Relaxed structures: Pm-3m HfRu(110) on P42/mnm ZnSb2O6(100)

3 cells of HfRu(110) on 1 of ZnSb2O6(100), with [1-10] along [010]; the film is strained by +2.5% and −3.7% in the plane and +0.0% along its normal. The learned potential PET-MAD placed the film on the substrate, for up to three pairs of terminations. DFT then relaxed up to 6 Å on each side of the interface, with the rest of the substrate held and the rest of the film rigid, and the same atoms of each slab alone.

The interface (18 Hf, 48 O, 18 Ru, 16 Sb and 8 Zn atoms), relaxed in r2SCAN+rVV10:
108
Lattice="4.6675 0 0 0 9.299 0 0 0 44.8" pbc="T T F"
O 2.943 2.947 6.679
O 2.948 6.352 6.68
O 3.112 0 6.841
Zn 2.572 4.65 7.518
Sb 2.387 1.566 7.828
Sb 2.388 7.731 7.828
O 1.287 0 8.543
O 1.242 3.003 8.622
O 1.242 6.295 8.62
O 3.711 4.65 9.246
O 3.666 1.577 9.293
O 3.665 7.724 9.293
Sb 4.65 3.098 10.127
Sb 4.65 6.203 10.126
Zn 0.031 0.002 10.181
O 0.945 1.612 11.049
O 0.886 4.651 10.998
O 0.945 7.689 11.049
O 3.228 0.001 11.604
O 3.271 3.051 11.561
O 3.272 6.248 11.562
Sb 2.334 1.559 12.479
Zn 2.334 4.65 12.479
Sb 2.334 7.74 12.479
O 1.449 0 13.364
O 1.404 3.04 13.409
O 1.404 6.259 13.409
O 3.737 1.609 13.883
O 3.783 4.65 13.928
O 3.737 7.689 13.883
Zn 0 0 14.813
Sb 0 3.091 14.813
Sb 0 6.208 14.813
O 0.93 1.609 15.743
O 0.885 4.65 15.697
O 0.93 7.689 15.743
O 3.264 3.04 16.216
O 3.264 6.259 16.216
O 3.218 0 16.262
Sb 2.334 1.559 17.146
Zn 2.334 4.65 17.146
Sb 2.334 7.74 17.146
O 1.449 0 18.031
O 1.404 3.04 18.077
O 1.404 6.259 18.077
O 3.737 1.609 18.55
O 3.783 4.65 18.596
O 3.737 7.689 18.55
Zn 0 0 19.48
Sb 0 3.091 19.48
Sb 0 6.208 19.48
O 0.921 1.607 20.423
O 0.883 4.65 20.383
O 0.921 7.693 20.423
O 3.281 3.034 20.922
O 3.282 6.267 20.923
O 3.213 0.001 20.95
Sb 2.315 1.548 21.818
Zn 2.362 4.651 21.787
Sb 2.316 7.753 21.818
O 1.392 0.001 22.733
O 1.41 3.037 22.772
O 1.411 6.266 22.772
O 3.692 1.57 23.288
O 3.825 4.652 23.298
O 3.692 7.734 23.287
Zn 4.605 0.003 24.247
Sb 0.009 3.051 24.168
Sb 0.009 6.253 24.168
O 2.179 0.008 25.467
O 2.416 3.116 25.466
O 2.416 6.198 25.466
Hf 2.999 1.5 26.576
Hf 2.999 7.815 26.575
Ru 0.673 3.12 26.741
Hf 3.007 4.657 26.665
Ru 0.673 6.195 26.741
Ru 0.581 0.008 26.79
Hf 0.655 1.552 28.928
Hf 0.656 4.658 28.946
Hf 0.655 7.765 28.928
Ru 2.983 0.009 28.971
Ru 2.983 3.107 28.963
Ru 2.983 6.209 28.963
Ru 0.652 0.009 31.245
Hf 2.987 1.555 31.225
Ru 0.652 3.108 31.236
Hf 2.986 4.659 31.228
Ru 0.652 6.209 31.236
Hf 2.987 7.762 31.225
Ru 2.988 0.009 33.498
Hf 0.655 1.559 33.498
Ru 2.988 3.109 33.498
Hf 0.655 4.659 33.498
Ru 2.988 6.208 33.498
Hf 0.655 7.758 33.498
Ru 0.655 0.007 35.787
Hf 2.99 1.559 35.823
Ru 0.655 3.107 35.787
Hf 2.99 4.659 35.823
Ru 0.655 6.207 35.787
Hf 2.99 7.758 35.823
Ru 2.988 0.007 37.897
Ru 2.988 3.107 37.897
Ru 2.988 6.206 37.897
Hf 0.655 1.559 38.099
Hf 0.655 4.659 38.099
Hf 0.655 7.758 38.099

The strained slab of Pm-3m HfRu(110) alone (18 Hf and 18 Ru atoms), relaxed in r2SCAN+rVV10:
36
Lattice="4.6675 0 0 0 9.299 0 0 0 25.6" pbc="T T F"
Hf 2.975 1.567 7.099
Hf 2.975 4.666 7.099
Hf 2.975 7.766 7.099
Ru 0.641 0.017 7.266
Ru 0.641 3.116 7.266
Ru 0.641 6.216 7.266
Ru 2.975 0.017 9.393
Hf 0.641 1.567 9.369
Ru 2.975 3.117 9.393
Hf 0.641 4.666 9.369
Ru 2.975 6.216 9.393
Hf 0.641 7.766 9.369
Ru 0.641 0.017 11.681
Hf 2.975 1.567 11.661
Ru 0.641 3.117 11.681
Hf 2.975 4.667 11.661
Ru 0.641 6.217 11.681
Hf 2.975 7.766 11.661
Ru 2.975 0.017 13.933
Hf 0.641 1.567 13.933
Ru 2.975 3.117 13.933
Hf 0.641 4.667 13.933
Ru 2.975 6.217 13.933
Hf 0.641 7.767 13.933
Ru 0.642 0.015 16.222
Ru 0.642 3.115 16.222
Ru 0.642 6.215 16.222
Hf 2.977 1.567 16.258
Hf 2.977 4.667 16.258
Hf 2.977 7.767 16.258
Ru 2.975 0.015 18.332
Ru 2.975 3.115 18.332
Ru 2.975 6.215 18.332
Hf 0.642 1.567 18.535
Hf 0.642 4.667 18.535
Hf 0.642 7.767 18.535
